Relaxed structures: Pnnm InS(101) on P63mc AlN(0001)A

1 cell of InS(101) on 8 of AlN(0001)A, with [10-1] along [11-20]; the film is strained by +3.7% and +0.4% in the plane and −1.1% along its normal. The learned potential PET-MAD placed the film on the substrate, for up to three pairs of terminations. DFT then relaxed up to 6 Å on each side of the interface, with the rest of the substrate held and the rest of the film rigid, and the same atoms of each slab alone.

The interface (72 Al, 32 In, 72 N and 32 S atoms), relaxed in r2SCAN+rVV10:
208
Lattice="6.2031 0 0 0 10.7442 0 0 0 57.6" pbc="T T F"
Al 4.657 2.681 6.794
Al 1.555 8.053 6.794
N 4.655 1.018 7.637
N 3.211 3.513 7.641
N 6.096 3.517 7.639
N 1.554 6.39 7.637
N 0.109 8.885 7.641
N 2.994 8.889 7.639
N 1.551 0.893 7.877
N 4.653 6.265 7.877
Al 1.553 4.474 8.04
Al 4.655 9.846 8.04
Al 0.09 1.737 8.396
Al 3.015 1.736 8.396
Al 4.652 4.574 8.396
Al 3.191 7.109 8.396
Al 6.116 7.108 8.396
Al 1.551 9.946 8.396
N 1.552 4.478 10.056
N 4.653 9.851 10.056
N 3.109 1.798 10.26
N 6.189 1.798 10.26
N 4.653 4.465 10.258
N 0.007 7.17 10.26
N 3.088 7.17 10.26
N 1.551 9.837 10.258
Al 1.548 0.896 10.812
Al 4.65 0.883 10.795
Al 0.013 3.588 10.794
Al 3.09 3.588 10.796
Al 1.549 6.255 10.795
Al 4.649 6.269 10.812
Al 3.115 8.96 10.794
Al 6.192 8.96 10.796
N 1.551 0.895 12.689
N 4.652 0.895 12.689
N 0 3.581 12.689
N 3.102 3.581 12.689
N 1.551 6.267 12.689
N 4.652 6.267 12.689
N 0 8.954 12.689
N 3.102 8.954 12.689
Al 0 1.791 13.278
Al 3.102 1.791 13.278
Al 1.551 4.477 13.278
Al 4.652 4.477 13.278
Al 0 7.163 13.278
Al 3.102 7.163 13.278
Al 1.551 9.849 13.278
Al 4.652 9.849 13.278
N 0 1.791 15.175
N 3.102 1.791 15.175
N 1.551 4.477 15.175
N 4.652 4.477 15.175
N 0 7.163 15.175
N 3.102 7.163 15.175
N 1.551 9.849 15.175
N 4.652 9.849 15.175
Al 1.551 0.895 15.764
Al 4.652 0.895 15.764
Al 0 3.581 15.764
Al 3.102 3.581 15.764
Al 1.551 6.267 15.764
Al 4.652 6.267 15.764
Al 0 8.954 15.764
Al 3.102 8.954 15.764
N 1.551 0.895 17.661
N 4.652 0.895 17.661
N 0 3.581 17.661
N 3.102 3.581 17.661
N 1.551 6.267 17.661
N 4.652 6.267 17.661
N 0 8.954 17.661
N 3.102 8.954 17.661
Al 0 1.791 18.25
Al 3.102 1.791 18.25
Al 1.551 4.477 18.25
Al 4.652 4.477 18.25
Al 0 7.163 18.25
Al 3.102 7.163 18.25
Al 1.551 9.849 18.25
Al 4.652 9.849 18.25
N 0 1.791 20.147
N 3.102 1.791 20.147
N 1.551 4.477 20.147
N 4.652 4.477 20.147
N 0 7.163 20.147
N 3.102 7.163 20.147
N 1.551 9.849 20.147
N 4.652 9.849 20.147
Al 1.551 0.895 20.736
Al 4.652 0.895 20.736
Al 0 3.581 20.736
Al 3.102 3.581 20.736
Al 1.551 6.267 20.736
Al 4.652 6.267 20.736
Al 0 8.954 20.736
Al 3.102 8.954 20.736
N 1.551 0.895 22.633
N 4.652 0.895 22.633
N 0 3.581 22.633
N 3.102 3.581 22.633
N 1.551 6.267 22.633
N 4.652 6.267 22.633
N 0 8.954 22.633
N 3.102 8.954 22.633
Al 3.1 1.793 23.22
Al 6.2 1.791 23.227
Al 1.548 4.479 23.231
Al 4.659 4.479 23.231
Al 3.101 7.162 23.237
Al 6.201 7.164 23.231
Al 1.557 9.845 23.232
Al 4.65 9.846 23.233
N 3.087 1.806 25.102
N 6.19 1.781 25.122
N 1.544 4.484 25.122
N 4.678 4.481 25.128
N 3.099 7.15 25.133
N 6.19 7.176 25.12
N 1.577 9.842 25.129
N 4.647 9.844 25.124
Al 1.548 0.896 25.68
Al 4.621 0.887 25.713
Al 0.022 3.567 25.734
Al 3.103 3.605 25.693
Al 1.529 6.272 25.739
Al 4.654 6.271 25.718
Al 0.002 8.971 25.719
Al 3.127 8.93 25.759
N 1.542 0.895 27.584
N 4.563 0.96 27.575
N 3.183 3.604 27.552
N 4.656 6.26 27.645
N 1.483 6.359 27.602
N 0.088 8.976 27.584
N 6.171 3.479 27.653
N 3.079 8.851 27.676
Al 3.06 1.859 28.125
Al 4.689 4.463 28.115
Al 1.606 9.844 28.096
Al 6.15 1.691 28.166
Al 6.178 7.237 28.196
Al 3.066 7.085 28.258
In 1.565 4.458 28.686
In 4.678 9.854 28.741
S 5.772 0.923 30.346
S 2.571 2.425 30.327
S 2.516 6.048 30.345
S 5.363 7.93 30.301
In 1.943 10.641 30.837
In 4.922 3.571 30.864
In 5.511 8.405 32.786
In 2.406 5.653 32.866
S 1.813 8.068 33.248
S 2.11 0.585 33.292
S 5.192 2.722 33.279
S 4.92 5.992 33.272
In 4.647 0.25 33.578
In 1.526 3.049 33.57
In 5.093 5.631 35.794
In 1.992 8.426 35.792
S 4.788 0.612 36.12
S 1.681 2.7 36.114
S 1.425 5.983 36.185
S 4.523 8.072 36.187
In 1.115 0.254 36.515
In 4.215 3.058 36.506
In 1.602 5.631 38.728
In 4.703 8.426 38.725
S 4.393 2.7 39.047
S 1.296 0.612 39.053
S 4.136 5.983 39.118
S 1.031 8.072 39.12
In 3.826 0.254 39.448
In 0.724 3.058 39.439
In 4.313 5.631 41.66
In 1.211 8.426 41.658
S 4.007 0.612 41.986
S 0.901 2.7 41.98
S 0.644 5.983 42.051
S 3.743 8.072 42.053
In 0.334 0.254 42.381
In 3.435 3.058 42.372
In 0.821 5.631 44.593
In 3.923 8.426 44.591
S 0.515 0.612 44.919
S 3.612 2.7 44.913
S 3.355 5.983 44.984
S 0.251 8.072 44.986
In 3.046 0.254 45.314
In 6.146 3.058 45.305
In 3.532 5.704 47.561
In 0.434 8.363 47.555
S 3.27 0.658 47.865
S 0.167 2.662 47.864
S 6.071 5.941 47.851
S 2.971 8.125 47.852
In 5.82 0.19 48.245
In 2.72 3.128 48.24
In 0.292 5.825 50.435
In 3.4 8.241 50.439
In 2.55 0.185 50.585
In 5.65 3.137 50.591
S 0.006 0.68 50.751
S 3.107 2.648 50.751
S 2.738 5.928 50.827
S 5.839 8.134 50.851

The strained slab of Pnnm InS(101) alone (32 In and 32 S atoms), relaxed in r2SCAN+rVV10:
64
Lattice="6.2031 0 0 0 10.7442 0 0 0 34.56" pbc="T T F"
S 5.405 0.564 7.028
S 2.303 2.757 7.026
S 1.945 6.059 7.072
S 5.046 8.007 7.071
In 5.624 5.56 7.279
In 2.523 8.506 7.278
In 1.649 0.44 7.417
In 4.749 2.881 7.417
In 2.348 5.556 9.572
In 5.45 8.511 9.57
S 2.076 0.565 10.002
S 5.177 2.756 10.002
S 4.886 6.044 9.965
S 1.785 8.024 9.964
In 4.618 0.331 10.267
In 1.516 2.99 10.262
In 5.106 5.639 12.526
In 2.004 8.434 12.524
S 1.694 2.708 12.846
S 4.8 0.62 12.852
S 1.437 5.991 12.917
S 4.535 8.08 12.919
In 1.127 0.262 13.247
In 4.227 3.066 13.238
In 1.614 5.639 15.459
In 4.715 8.434 15.457
S 1.308 0.62 15.785
S 4.405 2.708 15.779
S 4.148 5.991 15.85
S 1.043 8.08 15.852
In 3.838 0.262 16.18
In 0.736 3.066 16.171
In 4.325 5.639 18.392
In 1.223 8.434 18.39
S 4.019 0.62 18.718
S 0.913 2.708 18.712
S 0.656 5.991 18.783
S 3.755 8.08 18.785
In 0.346 0.262 19.113
In 3.447 3.066 19.104
In 0.833 5.639 21.325
In 3.935 8.434 21.323
S 3.624 2.708 21.645
S 0.527 0.62 21.651
S 3.367 5.991 21.716
S 0.263 8.08 21.718
In 3.058 0.262 22.046
In 6.158 3.066 22.037
In 3.544 5.711 24.293
In 0.446 8.37 24.287
S 3.282 0.666 24.597
S 0.179 2.669 24.596
S 6.082 5.949 24.583
S 2.983 8.133 24.584
In 5.832 0.198 24.977
In 2.732 3.135 24.972
In 0.304 5.833 27.167
In 3.412 8.249 27.171
In 2.562 0.193 27.317
In 5.662 3.145 27.323
S 0.018 0.688 27.483
S 3.119 2.656 27.483
S 2.75 5.935 27.559
S 5.851 8.142 27.583

The interface (72 Al, 32 In, 72 N and 32 S atoms), relaxed in r2SCAN+rVV10:
208
Lattice="6.2031 0 0 0 10.7442 0 0 0 57.6" pbc="T T F"
N 1.55 0.866 7.027
N 3.122 3.594 7.023
N 6.178 3.592 7.026
N 4.652 6.238 7.027
N 0.02 8.966 7.023
N 3.076 8.964 7.026
Al 4.651 4.475 7.473
Al 1.549 9.847 7.473
Al 0.213 1.912 7.559
Al 2.885 1.915 7.558
Al 1.548 4.227 7.558
Al 3.315 7.284 7.559
Al 5.987 7.287 7.558
Al 4.65 9.599 7.558
N 3.123 1.777 9.412
N 6.18 1.777 9.414
N 1.55 4.501 9.413
N 4.652 4.476 9.442
N 0.022 7.149 9.412
N 3.079 7.149 9.414
N 1.55 9.848 9.442
N 4.652 9.873 9.413
Al 1.55 0.866 9.988
Al 4.651 0.894 10.014
Al 3.126 3.595 9.988
Al 6.177 3.595 9.988
Al 4.652 6.238 9.988
Al 1.55 6.266 10.014
Al 0.024 8.967 9.988
Al 3.076 8.967 9.988
N 1.551 0.895 11.885
N 4.652 0.895 11.885
N 0 3.581 11.885
N 3.102 3.581 11.885
N 1.551 6.267 11.885
N 4.652 6.267 11.885
N 0 8.954 11.885
N 3.102 8.954 11.885
Al 0 1.791 12.473
Al 3.102 1.791 12.473
Al 1.551 4.477 12.473
Al 4.652 4.477 12.473
Al 0 7.163 12.473
Al 3.102 7.163 12.473
Al 1.551 9.849 12.473
Al 4.652 9.849 12.473
N 0 1.791 14.371
N 3.102 1.791 14.371
N 1.551 4.477 14.371
N 4.652 4.477 14.371
N 0 7.163 14.371
N 3.102 7.163 14.371
N 1.551 9.849 14.371
N 4.652 9.849 14.371
Al 1.551 0.895 14.959
Al 4.652 0.895 14.959
Al 0 3.581 14.959
Al 3.102 3.581 14.959
Al 1.551 6.267 14.959
Al 4.652 6.267 14.959
Al 0 8.954 14.959
Al 3.102 8.954 14.959
N 1.551 0.895 16.857
N 4.652 0.895 16.857
N 0 3.581 16.857
N 3.102 3.581 16.857
N 1.551 6.267 16.857
N 4.652 6.267 16.857
N 0 8.954 16.857
N 3.102 8.954 16.857
Al 0 1.791 17.445
Al 3.102 1.791 17.445
Al 1.551 4.477 17.445
Al 4.652 4.477 17.445
Al 0 7.163 17.445
Al 3.102 7.163 17.445
Al 1.551 9.849 17.445
Al 4.652 9.849 17.445
N 0 1.791 19.342
N 3.102 1.791 19.342
N 1.551 4.477 19.342
N 4.652 4.477 19.342
N 0 7.163 19.342
N 3.102 7.163 19.342
N 1.551 9.849 19.342
N 4.652 9.849 19.342
Al 1.551 0.895 19.931
Al 4.652 0.895 19.931
Al 0 3.581 19.931
Al 3.102 3.581 19.931
Al 1.551 6.267 19.931
Al 4.652 6.267 19.931
Al 0 8.954 19.931
Al 3.102 8.954 19.931
N 1.551 0.895 21.828
N 4.652 0.895 21.828
N 0 3.581 21.828
N 3.102 3.581 21.828
N 1.551 6.267 21.828
N 4.652 6.267 21.828
N 0 8.954 21.828
N 3.102 8.954 21.828
Al 0 1.791 22.417
Al 3.102 1.791 22.417
Al 1.551 4.477 22.417
Al 4.652 4.477 22.417
Al 0 7.163 22.417
Al 3.102 7.163 22.417
Al 1.551 9.849 22.417
Al 4.652 9.849 22.417
N 0.014 1.795 24.314
N 3.089 1.798 24.313
N 4.663 4.437 24.315
N 1.558 4.517 24.335
N 3.115 7.166 24.315
N 6.192 7.163 24.316
N 1.543 9.807 24.314
N 4.648 9.891 24.331
Al 1.552 0.86 24.862
Al 4.652 0.954 24.935
Al 0.036 3.576 24.907
Al 3.088 3.583 24.898
Al 4.653 6.232 24.871
Al 1.553 6.322 24.947
Al 6.168 8.945 24.9
Al 3.121 8.951 24.892
N 1.559 0.753 26.723
N 4.648 6.131 26.732
N 0.099 3.575 26.829
N 3.058 3.598 26.813
N 6.104 8.945 26.819
N 3.158 8.968 26.805
N 4.648 1.054 26.859
N 1.558 6.418 26.878
Al 4.685 4.354 27.304
Al 1.524 9.715 27.278
Al 1.581 4.605 27.374
Al 4.63 9.985 27.353
Al 0.167 1.78 27.496
Al 2.936 1.839 27.471
Al 3.269 7.213 27.49
Al 6.042 7.156 27.51
N 1.539 1.906 28.978
N 4.673 7.281 29.002
S 1.588 8.792 29.495
S 4.697 0.093 29.591
S 4.646 3.506 29.56
S 1.542 5.421 29.63
In 2.265 0.327 30.254
In 3.957 5.763 30.33
In 0.815 3.234 30.463
In 5.425 8.653 30.458
S 1.313 0.22 32.497
S 4.399 8.874 32.697
S 4.045 5.572 32.783
S 0.918 3.507 32.904
In 4.953 0.61 33.374
In 3.458 3.084 33.362
In 0.354 6.014 33.351
In 1.782 8.533 33.358
In 0.566 0.612 35.616
In 3.668 8.561 35.618
S 3.362 3.542 35.944
S 0.256 5.63 35.938
S 3.098 0.258 36.01
S 6.202 8.913 36.009
In 5.892 3.184 36.338
In 2.79 5.987 36.329
In 3.277 0.612 38.549
In 0.176 8.561 38.551
S 5.809 0.258 38.943
S 6.073 3.542 38.877
S 2.967 5.63 38.871
S 2.71 8.913 38.942
In 2.4 3.184 39.271
In 5.501 5.987 39.262
In 5.989 0.612 41.482
In 2.887 8.561 41.484
S 2.582 3.542 41.81
S 5.678 5.63 41.804
S 2.317 0.258 41.876
S 5.421 8.913 41.875
In 5.112 3.184 42.204
In 2.009 5.987 42.195
In 2.497 0.612 44.415
In 5.598 8.561 44.417
S 5.293 3.542 44.742
S 2.187 5.63 44.737
S 5.028 0.258 44.809
S 1.93 8.913 44.808
In 1.62 3.184 45.137
In 4.72 5.987 45.128
In 5.211 0.548 47.379
In 2.106 8.633 47.384
S 1.546 0.31 47.676
S 1.844 3.587 47.689
S 4.945 5.591 47.688
S 4.645 8.871 47.674
In 4.394 3.119 48.069
In 1.294 6.057 48.064
In 1.974 0.426 50.262
In 5.07 8.755 50.258
In 1.125 3.115 50.409
In 4.225 6.066 50.415
S 4.783 3.61 50.575
S 1.681 5.577 50.574
S 4.413 0.32 50.674
S 1.313 8.857 50.651
